Relaxed structures: P63/mmc NbSe2(0001) on Fm-3m Rh(110)

8 cells of NbSe2(0001) on 8 of Rh(110), with [1-540] along [3-3-2]; the film is strained by +1.6% and −3.8% in the plane and +0.9% along its normal. The learned potential PET-MAD placed the film on the substrate, for up to three pairs of terminations. DFT then relaxed up to 6 Å on each side of the interface, with the rest of the substrate held and the rest of the film rigid, and the same atoms of each slab alone.

The interface (16 Nb, 72 Rh and 32 Se atoms), relaxed in r2SCAN+rVV10:
120
Lattice="-8.0494 -3.7945 0 5.3662 -7.589 0 0 0 35.84" pbc="T T F"
Rh -5.361 -7.592 6.797
Rh -2.678 -7.592 6.797
Rh 0.005 -7.591 6.797
Rh 2.688 -7.591 6.797
Rh -8.044 -3.797 6.797
Rh -5.361 -3.797 6.797
Rh -2.678 -3.797 6.797
Rh 0.005 -3.797 6.797
Rh -4.023 -9.486 8
Rh -1.34 -9.486 8
Rh -6.706 -5.692 8
Rh -4.023 -5.692 8
Rh -1.34 -5.692 8
Rh 1.343 -5.692 8
Rh -4.023 -1.897 8
Rh -1.34 -1.897 8
Rh -5.364 -7.588 9.36
Rh -2.681 -7.588 9.36
Rh 0.002 -7.588 9.36
Rh 2.685 -7.588 9.36
Rh -8.048 -3.793 9.36
Rh -5.364 -3.793 9.36
Rh -2.681 -3.793 9.36
Rh 0.002 -3.793 9.36
Rh -1.341 -9.486 10.731
Rh -4.024 -5.692 10.731
Rh -1.341 -5.692 10.731
Rh 1.342 -5.692 10.731
Rh 4.025 -5.692 10.731
Rh -4.024 -1.897 10.731
Rh -1.341 -1.897 10.731
Rh 1.342 -1.897 10.731
Rh -2.683 -7.589 12.026
Rh 0 -7.589 12.026
Rh 2.683 -7.589 12.026
Rh -5.366 -3.795 12.026
Rh -2.683 -3.795 12.026
Rh 0 -3.795 12.026
Rh 2.683 -3.795 12.026
Rh 0 0 12.026
Rh 1.342 -5.691 13.34
Rh -4.022 -9.485 13.353
Rh -1.346 -9.482 13.356
Rh -6.702 -5.684 13.354
Rh -4.019 -5.688 13.365
Rh -1.345 -5.689 13.359
Rh -4.025 -1.904 13.357
Rh -1.34 -1.904 13.357
Rh -5.363 -7.588 14.706
Rh -2.688 -7.581 14.746
Rh -0.001 -7.582 14.703
Rh 2.686 -7.607 14.698
Rh -8.042 -3.796 14.724
Rh -5.356 -3.791 14.731
Rh -0.003 -3.782 14.7
Rh -2.69 -3.797 14.793
Rh -4.013 -9.498 16.031
Rh -1.348 -9.458 16.025
Rh -6.701 -5.679 16.038
Rh -1.358 -5.678 16.043
Rh 1.346 -5.69 16
Rh -4.027 -1.898 16.029
Rh -4.021 -5.709 16.056
Rh -1.341 -1.913 16.056
Rh 2.716 -7.6 17.266
Rh 0.034 -7.548 17.273
Rh 0.009 -3.805 17.27
Rh 2.649 -3.834 17.277
Rh -2.67 -11.354 17.38
Rh -2.665 -7.605 17.438
Rh -5.394 -3.733 17.366
Rh -2.706 -3.911 17.654
Se -3.23 -5.889 19.248
Se -6.575 -4.869 19.324
Se -4.214 -2.513 19.309
Se -2.319 -9.18 19.36
Se 3.427 -7.657 19.527
Se 0.129 -6.788 19.513
Se -0.832 -3.379 19.451
Se 2.454 -4.426 19.555
Nb -2.812 -3.956 21.011
Nb -6.145 -2.978 21.035
Nb 1.531 -8.243 21.142
Nb -1.82 -7.225 21.081
Nb -5.098 -6.22 21.056
Nb 0.49 -4.849 21.148
Nb -0.456 -1.481 21.098
Nb 3.942 -5.769 21.178
Se -3.223 -5.806 22.733
Se -6.57 -4.859 22.725
Se -0.939 -3.408 22.739
Se -4.235 -2.579 22.724
Se -2.17 -9.151 22.759
Se 3.454 -7.723 22.794
Se 0.1 -6.782 22.779
Se 2.45 -4.35 22.767
Se -2.6 -11.119 25.766
Se -0.252 -8.747 25.766
Se -3.606 -7.799 25.766
Se 2.095 -6.376 25.766
Se -1.259 -5.427 25.766
Se -4.612 -4.479 25.766
Se 1.089 -3.056 25.766
Se -2.265 -2.107 25.766
Nb 1.665 -8.294 27.426
Nb -1.689 -7.346 27.426
Nb -5.043 -6.397 27.426
Nb 4.012 -5.923 27.426
Nb 0.658 -4.974 27.426
Nb -2.695 -4.026 27.426
Nb -6.049 -3.077 27.426
Nb -0.348 -1.654 27.426
Se -2.6 -11.122 29.108
Se -0.252 -8.751 29.108
Se -3.606 -7.802 29.108
Se 2.096 -6.379 29.108
Se -1.258 -5.43 29.108
Se -4.612 -4.482 29.108
Se 1.089 -3.059 29.108
Se -2.264 -2.11 29.108

The strained slab of P63/mmc NbSe2(0001) alone (16 Nb and 32 Se atoms), relaxed in r2SCAN+rVV10:
48
Lattice="-8.0494 -3.7945 0 5.3662 -7.589 0 0 0 23.04" pbc="T T F"
Se -2.191 -9.147 6.668
Se 3.511 -7.724 6.668
Se 0.157 -6.775 6.668
Se -3.197 -5.826 6.668
Se -6.551 -4.878 6.668
Se 2.505 -4.403 6.668
Se -0.849 -3.455 6.668
Se -4.203 -2.506 6.668
Nb 1.589 -8.176 8.355
Nb -1.765 -7.227 8.355
Nb -5.119 -6.278 8.355
Nb 3.937 -5.804 8.355
Nb 0.583 -4.855 8.355
Nb -2.771 -3.907 8.355
Nb -6.125 -2.958 8.355
Nb -0.423 -1.535 8.355
Se -2.19 -9.138 10.026
Se 3.512 -7.715 10.026
Se 0.158 -6.766 10.026
Se -3.196 -5.818 10.026
Se -6.55 -4.869 10.026
Se 2.505 -4.395 10.026
Se -0.848 -3.446 10.026
Se -4.202 -2.498 10.026
Se -2.648 -11.04 12.994
Se -0.301 -8.668 12.994
Se -3.654 -7.72 12.994
Se 2.047 -6.297 12.994
Se -1.307 -5.348 12.994
Se -4.661 -4.399 12.994
Se 1.041 -2.977 12.994
Se -2.313 -2.028 12.994
Nb 1.616 -8.215 14.654
Nb -1.738 -7.267 14.654
Nb -5.091 -6.318 14.654
Nb 3.964 -5.844 14.654
Nb 0.61 -4.895 14.654
Nb -2.744 -3.946 14.654
Nb -6.098 -2.998 14.654
Nb -0.396 -1.575 14.654
Se -2.648 -11.043 16.336
Se -0.3 -8.671 16.336
Se -3.654 -7.723 16.336
Se 2.047 -6.3 16.336
Se -1.306 -5.351 16.336
Se -4.66 -4.403 16.336
Se 1.041 -2.98 16.336
Se -2.313 -2.031 16.336
